Relaxed structures from a DFT study of SiMe3Cl adsorbed on aminated monoclinic HfO2(001), with 3.8 bridging NH2 and 3.8 bridging OH per nm²

They can include metastable forms and reference structures, such as a clean host or a free molecule. Learned potentials proposed many of the starting structures, and made any amorphous part.

A slab (C3ClH33Hf32N8O64Si), relaxed in r2SCAN+rVV10 with the first 40 atoms held:
142
Lattice="10.179 0 0 0 10.3684 0 0 0 33" pbc="T T F"
H 4.284 1.05 5.001
H 9.373 1.047 5
H 4.287 6.232 5
H 9.374 6.232 5.001
H 3.098 2.048 5.49
H 8.188 2.046 5.488
H 3.101 7.231 5.486
H 8.187 7.23 5.488
N 3.767 1.36 5.815
N 8.857 1.359 5.814
N 3.769 6.543 5.813
N 8.856 6.543 5.814
O 4.429 3.962 6.258
O 9.518 3.962 6.258
O 4.428 9.146 6.258
O 9.518 9.146 6.258
H 0.518 0.019 6.366
H 5.608 0.019 6.365
H 0.519 5.203 6.365
H 5.607 5.203 6.369
O 1.145 0.739 6.639
O 6.234 0.739 6.64
O 1.146 5.925 6.638
O 6.234 5.923 6.642
Hf 2.993 4.974 7.156
Hf 8.082 4.974 7.157
Hf 2.992 10.159 7.157
Hf 8.082 10.158 7.157
Hf 5.071 2.413 7.383
Hf 10.161 2.412 7.382
Hf 5.071 7.597 7.383
Hf 10.16 7.596 7.383
O 1.775 3.385 7.637
O 6.864 3.384 7.637
O 1.775 8.568 7.637
O 6.864 8.569 7.637
O 3.574 1.24 8.471
O 8.664 1.239 8.471
O 3.574 6.424 8.47
O 8.663 6.423 8.471
O 4.039 3.898 8.774
O 9.127 3.897 8.776
O 4.038 9.082 8.774
O 9.128 9.081 8.774
O 0.783 1.689 9.326
O 5.871 1.69 9.328
O 0.782 6.873 9.327
O 5.871 6.875 9.329
Hf 2.464 2.776 9.656
Hf 7.552 2.776 9.658
Hf 2.464 7.96 9.656
Hf 7.553 7.96 9.657
Hf 4.697 0.223 10.11
Hf 9.787 0.223 10.11
Hf 4.699 5.407 10.111
Hf 9.786 5.407 10.11
O 1.319 4.299 10.369
O 6.411 4.299 10.372
O 1.318 9.482 10.37
O 6.41 9.484 10.369
O 3.128 1.334 11.046
O 8.216 1.334 11.047
O 3.128 6.517 11.046
O 8.217 6.517 11.047
O 3.626 3.84 11.331
O 8.714 3.84 11.336
O 3.623 9.024 11.33
O 8.714 9.023 11.331
O 0.339 0.87 12.013
O 5.43 0.87 12.014
O 0.341 6.055 12.014
O 5.43 6.053 12.016
Hf 2.054 4.947 12.268
Hf 7.15 4.951 12.274
Hf 2.055 10.134 12.267
Hf 7.146 10.134 12.268
Hf 4.291 2.404 12.72
Hf 9.376 2.402 12.724
Hf 4.284 7.584 12.719
Hf 9.377 7.586 12.722
O 0.895 3.46 13.029
O 5.988 3.467 13.036
O 0.89 8.656 13.039
O 5.978 8.652 13.03
O 2.712 1.278 13.608
O 7.798 1.279 13.614
O 2.703 6.46 13.61
O 7.804 6.464 13.614
O 3.188 3.937 13.9
O 8.283 3.947 13.914
O 3.185 9.123 13.9
O 8.275 9.125 13.898
O 4.951 7.004 14.747
O 4.965 1.818 14.753
O 10.056 1.807 14.751
O 10.05 7.007 14.759
Hf 1.679 2.754 14.982
Hf 6.772 2.759 14.99
Hf 1.679 7.942 14.987
Hf 6.76 7.941 14.979
Hf 3.755 0.216 15.219
Hf 8.841 0.207 15.229
Hf 3.75 5.393 15.223
Hf 8.837 5.408 15.25
O 0.524 4.439 15.67
O 5.606 4.448 15.689
O 0.529 9.637 15.706
O 5.614 9.639 15.69
H 1.129 5.15 16.003
H 6.229 5.174 15.974
H 1.156 10.361 15.981
H 6.239 10.356 15.982
O 2.318 1.22 16.139
O 7.407 1.218 16.141
O 2.322 6.413 16.139
O 7.358 6.397 16.123
N 2.974 3.825 16.562
N 8.059 3.819 16.564
N 2.999 9.007 16.555
N 8.071 8.991 16.553
H 3.635 3.132 16.892
H 8.734 3.139 16.893
H 3.683 8.325 16.861
H 8.717 8.281 16.881
H 2.439 4.127 17.369
H 7.543 4.133 17.378
H 2.509 9.324 17.383
H 7.543 9.293 17.364
H 0.462 9.229 18.157
H 2.656 6.757 18.368
Cl 9.655 6.117 18.499
C 0.373 9.081 19.235
C 2.445 6.782 19.44
H 9.543 9.384 19.524
Si 0.692 7.316 19.721
H 1.079 9.75 19.735
H 2.614 5.781 19.844
H 3.145 7.466 19.928
C 0.14 6.994 21.468
H 9.267 7.248 21.605
H 0.274 5.945 21.738
H 0.727 7.598 22.166

A slab (C3ClH33Hf32N8O64Si), relaxed in r2SCAN+rVV10 with the first 40 atoms held:
142
Lattice="10.179 0 0 0 10.3684 0 0 0 33" pbc="T T F"
H 4.284 1.05 5.001
H 9.373 1.047 5
H 4.287 6.232 5
H 9.374 6.232 5.001
H 3.098 2.048 5.49
H 8.188 2.046 5.488
H 3.101 7.231 5.486
H 8.187 7.23 5.488
N 3.767 1.36 5.815
N 8.857 1.359 5.814
N 3.769 6.543 5.813
N 8.856 6.543 5.814
O 4.429 3.962 6.258
O 9.518 3.962 6.258
O 4.428 9.146 6.258
O 9.518 9.146 6.258
H 0.518 0.019 6.366
H 5.608 0.019 6.365
H 0.519 5.203 6.365
H 5.607 5.203 6.369
O 1.145 0.739 6.639
O 6.234 0.739 6.64
O 1.146 5.925 6.638
O 6.234 5.923 6.642
Hf 2.993 4.974 7.156
Hf 8.082 4.974 7.157
Hf 2.992 10.159 7.157
Hf 8.082 10.158 7.157
Hf 5.071 2.413 7.383
Hf 10.161 2.412 7.382
Hf 5.071 7.597 7.383
Hf 10.16 7.596 7.383
O 1.775 3.385 7.637
O 6.864 3.384 7.637
O 1.775 8.568 7.637
O 6.864 8.569 7.637
O 3.574 1.24 8.471
O 8.664 1.239 8.471
O 3.574 6.424 8.47
O 8.663 6.423 8.471
O 4.038 3.897 8.775
O 9.128 3.897 8.774
O 4.039 9.082 8.774
O 9.127 9.081 8.776
O 0.783 1.688 9.326
O 5.872 1.69 9.329
O 0.783 6.872 9.327
O 5.871 6.876 9.329
Hf 2.463 2.776 9.656
Hf 7.554 2.776 9.657
Hf 2.464 7.96 9.656
Hf 7.552 7.961 9.659
Hf 4.7 0.222 10.111
Hf 9.786 0.224 10.11
Hf 4.697 5.407 10.11
Hf 9.786 5.407 10.11
O 1.317 4.297 10.372
O 6.41 4.3 10.368
O 1.318 9.482 10.367
O 6.412 9.485 10.372
O 3.129 1.333 11.045
O 8.216 1.333 11.048
O 3.127 6.517 11.046
O 8.217 6.519 11.047
O 3.622 3.841 11.331
O 8.714 3.838 11.33
O 3.626 9.023 11.328
O 8.714 9.026 11.337
O 0.342 0.872 12.011
O 5.429 0.868 12.018
O 0.338 6.056 12.015
O 5.43 6.053 12.013
Hf 2.053 4.948 12.27
Hf 7.148 4.95 12.267
Hf 2.056 10.133 12.264
Hf 7.15 10.136 12.277
Hf 4.284 2.403 12.719
Hf 9.376 2.4 12.723
Hf 4.29 7.585 12.718
Hf 9.376 7.589 12.725
O 0.89 3.468 13.041
O 5.978 3.471 13.031
O 5.988 8.647 13.032
O 0.893 8.651 13.033
O 2.703 1.277 13.607
O 7.804 1.28 13.617
O 2.71 6.46 13.611
O 7.798 6.464 13.612
O 3.183 3.938 13.904
O 8.276 3.942 13.896
O 3.188 9.121 13.891
O 8.283 9.133 13.918
O 4.952 1.825 14.744
O 10.051 1.813 14.759
O 4.959 7 14.755
O 10.055 6.999 14.754
Hf 1.675 2.753 14.991
Hf 6.762 2.76 14.979
Hf 1.683 7.936 14.978
Hf 6.767 7.943 14.987
Hf 3.758 0.211 15.21
Hf 3.749 5.394 15.228
Hf 8.839 5.396 15.224
Hf 8.837 0.22 15.263
O 0.523 4.45 15.694
O 5.609 4.452 15.698
O 0.528 9.617 15.7
O 5.612 9.638 15.675
H 1.144 5.169 15.988
H 6.234 5.169 15.989
H 1.144 10.338 15.997
H 6.234 10.365 15.962
O 2.325 1.215 16.137
O 7.353 1.213 16.123
O 2.313 6.406 16.141
O 7.404 6.406 16.139
N 8.07 3.816 16.543
N 3.01 8.995 16.541
N 2.978 3.817 16.564
N 8.049 8.998 16.566
H 3.687 8.301 16.834
H 3.649 3.129 16.887
H 8.757 3.139 16.856
H 8.707 8.303 16.897
H 2.453 4.12 17.376
H 7.556 4.104 17.368
H 2.511 9.278 17.375
H 7.539 9.326 17.379
H 0.607 8.62 18.108
H 2.57 0.969 18.392
Cl 9.54 1.253 18.432
C 0.471 8.746 19.184
H 9.654 8.375 19.438
C 2.345 0.854 19.455
Si 0.639 0.162 19.686
H 1.206 8.122 19.698
H 3.1 0.211 19.916
H 2.413 1.841 19.919
C 0.016 0.425 21.418
H 9.169 0.069 21.528
H 0.04 1.482 21.689
H 0.64 10.248 22.131

A slab (C3ClH33Hf32N8O64Si), relaxed in r2SCAN+rVV10 with the first 40 atoms held:
142
Lattice="10.179 0 0 0 10.3684 0 0 0 33" pbc="T T F"
H 4.284 1.05 5.001
H 9.373 1.047 5
H 4.287 6.232 5
H 9.374 6.232 5.001
H 3.098 2.048 5.49
H 8.188 2.046 5.488
H 3.101 7.231 5.486
H 8.187 7.23 5.488
N 3.767 1.36 5.815
N 8.857 1.359 5.814
N 3.769 6.543 5.813
N 8.856 6.543 5.814
O 4.429 3.962 6.258
O 9.518 3.962 6.258
O 4.428 9.146 6.258
O 9.518 9.146 6.258
H 0.518 0.019 6.366
H 5.608 0.019 6.365
H 0.519 5.203 6.365
H 5.607 5.203 6.369
O 1.145 0.739 6.639
O 6.234 0.739 6.64
O 1.146 5.925 6.638
O 6.234 5.923 6.642
Hf 2.993 4.974 7.156
Hf 8.082 4.974 7.157
Hf 2.992 10.159 7.157
Hf 8.082 10.158 7.157
Hf 5.071 2.413 7.383
Hf 10.161 2.412 7.382
Hf 5.071 7.597 7.383
Hf 10.16 7.596 7.383
O 1.775 3.385 7.637
O 6.864 3.384 7.637
O 1.775 8.568 7.637
O 6.864 8.569 7.637
O 3.574 1.24 8.471
O 8.664 1.239 8.471
O 3.574 6.424 8.47
O 8.663 6.423 8.471
O 4.039 3.897 8.774
O 9.128 3.897 8.774
O 4.038 9.082 8.774
O 9.127 9.081 8.775
O 0.782 1.69 9.328
O 5.872 1.689 9.328
O 0.782 6.874 9.328
O 5.871 6.874 9.328
Hf 2.464 2.776 9.656
Hf 7.553 2.776 9.657
Hf 2.464 7.96 9.656
Hf 7.553 7.96 9.658
Hf 4.698 0.223 10.111
Hf 9.787 0.223 10.11
Hf 4.697 5.407 10.11
Hf 9.786 5.407 10.11
O 1.319 4.3 10.368
O 6.408 4.298 10.37
O 1.32 9.484 10.367
O 6.409 9.483 10.372
O 3.128 1.333 11.046
O 8.217 1.333 11.048
O 3.127 6.517 11.046
O 8.217 6.517 11.047
O 3.624 3.839 11.329
O 8.713 3.838 11.331
O 3.625 9.023 11.331
O 8.713 9.024 11.334
O 0.339 0.868 12.015
O 5.43 0.87 12.016
O 0.338 6.052 12.015
O 5.429 6.054 12.013
Hf 2.055 4.949 12.267
Hf 7.146 4.949 12.269
Hf 2.056 10.132 12.268
Hf 7.147 10.134 12.273
Hf 4.286 2.402 12.72
Hf 9.375 2.4 12.722
Hf 4.288 7.585 12.721
Hf 9.377 7.587 12.722
O 0.893 3.463 13.029
O 5.979 3.469 13.037
O 0.896 8.646 13.028
O 5.983 8.651 13.034
O 2.708 1.276 13.61
O 7.799 1.279 13.616
O 2.708 6.461 13.611
O 7.798 6.463 13.611
O 3.187 3.941 13.897
O 8.277 3.94 13.9
O 3.188 9.123 13.902
O 8.278 9.128 13.908
O 4.954 1.821 14.755
O 10.05 1.817 14.756
O 4.962 7.001 14.753
O 10.051 7.003 14.752
Hf 1.682 2.76 14.978
Hf 6.763 2.761 14.989
Hf 1.679 7.937 14.984
Hf 6.767 7.942 14.986
Hf 3.751 0.211 15.225
Hf 8.835 0.218 15.24
Hf 3.748 5.398 15.228
Hf 8.84 5.398 15.224
O 0.527 4.449 15.674
O 5.61 4.453 15.698
O 0.523 9.627 15.676
O 5.609 9.635 15.69
H 1.14 5.156 16.006
H 6.234 5.171 15.99
H 1.147 10.345 15.966
H 6.232 10.359 15.978
O 2.308 1.22 16.138
O 7.375 1.217 16.135
O 2.319 6.413 16.142
O 7.404 6.409 16.138
N 2.982 3.817 16.55
N 8.07 3.821 16.551
N 2.979 9.011 16.564
N 8.066 9.004 16.563
H 3.669 3.138 16.856
H 8.764 3.155 16.871
H 3.636 8.314 16.893
H 8.725 8.304 16.883
H 2.462 4.103 17.374
H 7.573 4.137 17.376
H 2.448 9.316 17.372
H 7.54 9.304 17.375
H 0.113 1.403 17.454
C 9.863 1.15 18.43
H 8.807 1.425 18.436
H 9.938 0.067 18.554
H 2.793 1.592 18.565
Cl 0.554 4.077 19.288
C 2.47 1.543 19.607
Si 0.685 2.036 19.721
H 2.598 0.513 19.952
H 3.112 2.185 20.213
C 10.164 1.803 21.428
H 9.13 2.148 21.478
H 0.004 0.747 21.706
H 0.563 2.358 22.169

A slab (C3ClH33Hf32N8O64Si), relaxed in r2SCAN+rVV10 with the first 40 atoms held:
142
Lattice="10.179 0 0 0 10.3684 0 0 0 33" pbc="T T F"
H 4.284 1.05 5.001
H 9.373 1.047 5
H 4.287 6.232 5
H 9.374 6.232 5.001
H 3.098 2.048 5.49
H 8.188 2.046 5.488
H 3.101 7.231 5.486
H 8.187 7.23 5.488
N 3.767 1.36 5.815
N 8.857 1.359 5.814
N 3.769 6.543 5.813
N 8.856 6.543 5.814
O 4.429 3.962 6.258
O 9.518 3.962 6.258
O 4.428 9.146 6.258
O 9.518 9.146 6.258
H 0.518 0.019 6.366
H 5.608 0.019 6.365
H 0.519 5.203 6.365
H 5.607 5.203 6.369
O 1.145 0.739 6.639
O 6.234 0.739 6.64
O 1.146 5.925 6.638
O 6.234 5.923 6.642
Hf 2.993 4.974 7.156
Hf 8.082 4.974 7.157
Hf 2.992 10.159 7.157
Hf 8.082 10.158 7.157
Hf 5.071 2.413 7.383
Hf 10.161 2.412 7.382
Hf 5.071 7.597 7.383
Hf 10.16 7.596 7.383
O 1.775 3.385 7.637
O 6.864 3.384 7.637
O 1.775 8.568 7.637
O 6.864 8.569 7.637
O 3.574 1.24 8.471
O 8.664 1.239 8.471
O 3.574 6.424 8.47
O 8.663 6.423 8.471
O 4.039 3.898 8.774
O 9.128 3.897 8.775
O 4.038 9.082 8.775
O 9.127 9.081 8.775
O 0.783 1.689 9.327
O 5.872 1.689 9.328
O 0.782 6.874 9.328
O 5.872 6.874 9.328
Hf 2.464 2.776 9.657
Hf 7.553 2.776 9.657
Hf 2.464 7.96 9.656
Hf 7.553 7.96 9.657
Hf 4.697 0.223 10.11
Hf 9.787 0.223 10.11
Hf 4.698 5.407 10.11
Hf 9.787 5.407 10.111
O 1.32 4.3 10.368
O 6.409 4.299 10.371
O 1.319 9.482 10.37
O 6.409 9.482 10.371
O 3.127 1.333 11.046
O 8.217 1.333 11.047
O 3.128 6.517 11.047
O 8.217 6.518 11.047
O 3.625 3.839 11.329
O 8.713 3.84 11.332
O 3.624 9.023 11.332
O 8.714 9.023 11.332
O 0.339 0.868 12.013
O 5.43 0.871 12.014
O 0.339 6.054 12.016
O 5.43 6.054 12.015
Hf 2.056 4.949 12.268
Hf 7.147 4.95 12.271
Hf 2.056 10.134 12.268
Hf 7.146 10.134 12.27
Hf 4.29 2.404 12.721
Hf 9.377 2.401 12.721
Hf 4.286 7.585 12.723
Hf 9.376 7.587 12.723
O 0.896 3.461 13.026
O 5.984 3.468 13.036
O 0.891 8.653 13.036
O 5.978 8.654 13.037
O 2.712 1.278 13.61
O 7.797 1.279 13.612
O 2.705 6.462 13.613
O 7.799 6.463 13.614
O 3.189 3.941 13.896
O 8.28 3.942 13.905
O 3.186 9.124 13.903
O 8.276 9.125 13.901
O 4.962 1.818 14.755
O 10.052 1.814 14.75
O 4.957 7.002 14.755
O 10.051 7.005 14.757
Hf 1.681 2.753 14.981
Hf 6.771 2.759 14.99
Hf 1.679 7.945 14.985
Hf 6.764 7.944 14.986
Hf 3.752 0.214 15.227
Hf 8.839 0.214 15.228
Hf 3.75 5.393 15.226
Hf 8.839 5.4 15.233
O 0.529 4.45 15.667
O 5.613 4.453 15.691
O 0.522 9.634 15.697
O 5.61 9.636 15.698
H 1.151 5.159 15.977
H 6.235 5.175 15.982
H 1.144 10.355 15.987
H 6.234 10.355 15.989
O 2.312 1.219 16.136
O 7.403 1.225 16.14
O 2.315 6.409 16.143
O 7.389 6.407 16.137
N 2.989 3.814 16.548
N 8.075 3.826 16.562
N 2.98 9.005 16.562
N 8.066 9.007 16.553
H 3.663 3.119 16.848
H 8.755 3.151 16.894
H 3.647 8.316 16.888
H 8.732 8.313 16.871
H 2.44 4.048 17.369
H 7.552 4.126 17.377
H 2.461 9.32 17.374
H 7.548 9.309 17.37
H 0.274 6.705 17.566
H 8.926 6.429 18.448
C 9.958 6.774 18.54
H 2.89 6.191 18.613
H 9.944 7.83 18.824
Cl 0.596 3.775 19.247
C 2.566 6.247 19.655
Si 0.77 5.793 19.769
H 2.716 7.275 19.998
H 3.194 5.591 20.261
H 9.233 5.644 21.541
C 0.099 5.955 21.495
H 0.158 6.994 21.83
H 0.665 5.341 22.197

A slab (C3ClH33Hf32N8O64Si), relaxed in r2SCAN+rVV10 with the first 40 atoms held:
142
Lattice="10.179 0 0 0 10.3684 0 0 0 33" pbc="T T F"
H 4.284 1.05 5.001
H 9.373 1.047 5
H 4.287 6.232 5
H 9.374 6.232 5.001
H 3.098 2.048 5.49
H 8.188 2.046 5.488
H 3.101 7.231 5.486
H 8.187 7.23 5.488
N 3.767 1.36 5.815
N 8.857 1.359 5.814
N 3.769 6.543 5.813
N 8.856 6.543 5.814
O 4.429 3.962 6.258
O 9.518 3.962 6.258
O 4.428 9.146 6.258
O 9.518 9.146 6.258
H 0.518 0.019 6.366
H 5.608 0.019 6.365
H 0.519 5.203 6.365
H 5.607 5.203 6.369
O 1.145 0.739 6.639
O 6.234 0.739 6.64
O 1.146 5.925 6.638
O 6.234 5.923 6.642
Hf 2.993 4.974 7.156
Hf 8.082 4.974 7.157
Hf 2.992 10.159 7.157
Hf 8.082 10.158 7.157
Hf 5.071 2.413 7.383
Hf 10.161 2.412 7.382
Hf 5.071 7.597 7.383
Hf 10.16 7.596 7.383
O 1.775 3.385 7.637
O 6.864 3.384 7.637
O 1.775 8.568 7.637
O 6.864 8.569 7.637
O 3.574 1.24 8.471
O 8.664 1.239 8.471
O 3.574 6.424 8.47
O 8.663 6.423 8.471
O 4.042 3.902 8.773
O 9.128 3.896 8.777
O 4.037 9.08 8.768
O 9.129 9.079 8.769
O 0.786 1.684 9.319
O 5.867 1.701 9.334
O 0.787 6.866 9.321
O 5.865 6.884 9.342
Hf 2.464 2.778 9.65
Hf 7.548 2.785 9.663
Hf 2.467 7.954 9.653
Hf 7.557 7.959 9.657
Hf 4.7 0.216 10.1
Hf 9.779 0.227 10.104
Hf 4.71 5.402 10.125
Hf 9.787 5.407 10.11
O 1.317 4.298 10.371
O 6.424 4.321 10.37
O 1.306 9.468 10.366
O 6.419 9.492 10.352
O 3.133 1.331 11.027
O 8.209 1.336 11.046
O 3.12 6.516 11.083
O 8.217 6.515 11.056
O 3.624 3.84 11.315
O 8.72 3.848 11.343
O 3.617 9.015 11.311
O 8.716 9.019 11.323
O 5.42 0.844 12.011
O 0.34 0.881 11.989
O 0.356 6.071 11.999
O 5.415 6.027 12.053
Hf 2.051 10.142 12.235
Hf 2.048 4.945 12.269
Hf 7.175 4.962 12.306
Hf 7.148 10.127 12.258
Hf 4.32 2.413 12.688
Hf 9.365 2.403 12.728
Hf 4.26 7.576 12.729
Hf 9.369 7.571 12.727
O 0.906 3.447 13.01
O 6.04 3.425 12.98
O 5.956 8.634 13
O 0.868 8.691 13.078
O 2.73 1.284 13.562
O 7.797 1.268 13.604
O 7.816 6.48 13.635
O 2.634 6.448 13.722
O 3.218 3.951 13.861
O 3.162 9.126 13.852
O 8.258 9.12 13.876
O 8.314 3.963 13.956
O 10.074 1.749 14.705
O 4.968 1.842 14.727
O 10.083 6.98 14.718
O 4.872 7.037 14.752
Hf 1.687 2.71 14.921
Hf 6.798 2.752 14.966
Hf 6.724 7.941 14.954
Hf 1.641 7.98 14.965
Hf 3.77 0.226 15.15
Hf 8.834 0.176 15.222
Hf 3.768 5.352 15.224
Hf 8.832 5.451 15.405
O 5.594 4.471 15.538
O 0.534 4.325 15.643
O 0.529 9.619 15.732
O 5.614 9.66 15.655
H 6.226 5.238 15.819
H 6.249 0.003 15.95
H 1.161 10.351 15.99
O 2.317 1.179 16.091
O 7.411 1.194 16.122
O 7.169 6.35 16.063
H 0.985 4.898 16.282
O 2.376 6.402 16.432
N 3.035 9.007 16.446
N 3.054 3.723 16.472
N 8.045 8.943 16.514
H 3.78 3.031 16.626
N 7.949 3.787 16.581
H 3.803 8.4 16.701
H 8.692 8.238 16.87
H 8.62 3.13 16.964
H 2.614 9.343 17.3
H 7.518 9.255 17.323
H 2.567 3.799 17.354
H 7.445 4.164 17.376
Cl 9.634 6.25 17.717
H 4.994 5.685 17.906
H 4.987 7.443 17.983
Si 2.61 6.486 18.122
C 4.48 6.547 18.348
H 1.088 8.481 18.376
H 1.243 4.409 18.697
C 1.842 7.972 18.976
C 2.095 4.958 19.098
H 2.932 4.275 19.261
H 2.605 8.692 19.285
H 4.686 6.49 19.422
H 1.331 7.626 19.876
H 1.775 5.312 20.082

A slab (C3ClH33Hf32N8O64Si), relaxed in r2SCAN+rVV10 with the first 40 atoms held:
142
Lattice="10.179 0 0 0 10.3684 0 0 0 33" pbc="T T F"
H 4.284 1.05 5.001
H 9.373 1.047 5
H 4.287 6.232 5
H 9.374 6.232 5.001
H 3.098 2.048 5.49
H 8.188 2.046 5.488
H 3.101 7.231 5.486
H 8.187 7.23 5.488
N 3.767 1.36 5.815
N 8.857 1.359 5.814
N 3.769 6.543 5.813
N 8.856 6.543 5.814
O 4.429 3.962 6.258
O 9.518 3.962 6.258
O 4.428 9.146 6.258
O 9.518 9.146 6.258
H 0.518 0.019 6.366
H 5.608 0.019 6.365
H 0.519 5.203 6.365
H 5.607 5.203 6.369
O 1.145 0.739 6.639
O 6.234 0.739 6.64
O 1.146 5.925 6.638
O 6.234 5.923 6.642
Hf 2.993 4.974 7.156
Hf 8.082 4.974 7.157
Hf 2.992 10.159 7.157
Hf 8.082 10.158 7.157
Hf 5.071 2.413 7.383
Hf 10.161 2.412 7.382
Hf 5.071 7.597 7.383
Hf 10.16 7.596 7.383
O 1.775 3.385 7.637
O 6.864 3.384 7.637
O 1.775 8.568 7.637
O 6.864 8.569 7.637
O 3.574 1.24 8.471
O 8.664 1.239 8.471
O 3.574 6.424 8.47
O 8.663 6.423 8.471
O 4.034 3.892 8.779
O 9.131 3.897 8.775
O 4.043 9.082 8.767
O 9.124 9.079 8.788
O 0.781 1.69 9.325
O 5.876 1.691 9.318
O 0.786 6.871 9.322
O 5.873 6.874 9.323
Hf 2.461 7.968 9.648
Hf 2.458 2.779 9.664
Hf 7.557 2.773 9.652
Hf 7.548 7.961 9.664
Hf 4.704 0.228 10.103
Hf 9.783 0.228 10.116
Hf 4.699 5.402 10.102
Hf 9.797 5.409 10.113
O 1.323 4.295 10.389
O 6.411 4.291 10.362
O 1.313 9.489 10.36
O 6.422 9.498 10.362
O 3.135 1.341 11.047
O 3.124 6.516 11.044
O 8.215 1.341 11.054
O 8.227 6.525 11.053
O 8.721 3.842 11.334
O 3.615 9.028 11.302
O 3.628 3.85 11.359
O 8.708 9.046 11.382
O 0.356 0.893 12.003
O 5.438 0.881 12.001
O 0.349 6.06 12.008
O 5.442 6.052 11.976
Hf 2.067 4.945 12.31
Hf 7.142 4.931 12.262
Hf 2.067 10.149 12.256
Hf 7.141 10.145 12.285
Hf 4.291 2.407 12.742
Hf 9.387 2.412 12.721
Hf 4.249 7.55 12.664
Hf 9.384 7.575 12.731
O 5.998 3.456 13.04
O 5.969 8.64 12.975
O 0.879 8.684 13.015
O 0.911 3.459 13.051
O 2.727 1.273 13.616
O 7.846 1.256 13.623
O 7.757 6.437 13.616
O 2.697 6.47 13.62
O 8.294 3.937 13.916
O 3.212 9.119 13.865
O 3.21 3.947 13.98
O 8.242 9.099 14.05
O 4.949 6.923 14.611
O 5.037 1.726 14.712
O 10.077 6.979 14.658
O 10.073 1.791 14.761
Hf 1.682 7.941 14.943
Hf 6.651 7.865 14.881
Hf 1.702 2.759 15.002
Hf 6.802 2.755 14.979
Hf 3.8 0.174 15.213
Hf 8.834 5.453 15.239
Hf 8.898 0.236 15.268
Hf 3.718 5.437 15.412
O 5.584 4.323 15.633
O 0.467 4.439 15.66
O 0.56 9.624 15.686
O 5.745 9.585 15.733
H 6.33 0 15.941
H 1.09 5.174 15.946
H 1.208 10.333 15.957
O 2.366 1.179 16.116
O 2.128 6.388 16.111
O 7.443 1.231 16.162
O 7.697 6.793 16.176
H 5.892 4.798 16.424
N 3.05 8.954 16.515
N 2.865 3.783 16.62
N 8.014 3.912 16.589
H 8.731 3.277 16.924
H 3.69 8.24 16.864
H 3.545 3.128 16.987
H 8.502 8.312 16.988
N 8.448 9.32 17.196
H 2.543 9.277 17.332
H 2.357 4.143 17.42
H 7.505 4.215 17.414
H 7.465 9.481 17.411
Cl 4.792 6.264 17.648
H 0.827 1.006 17.863
H 0.946 7.98 18.091
H 9.431 1.703 18.315
C 0.003 0.95 18.579
Si 9.361 9.651 18.712
C 0.351 8.228 18.972
H 9.961 7.333 19.241
H 0.406 1.237 19.555
H 1.046 8.428 19.792
H 7.381 0.163 19.91
H 7.521 8.783 20.127
C 8.089 9.715 20.073
H 8.559 9.877 21.046
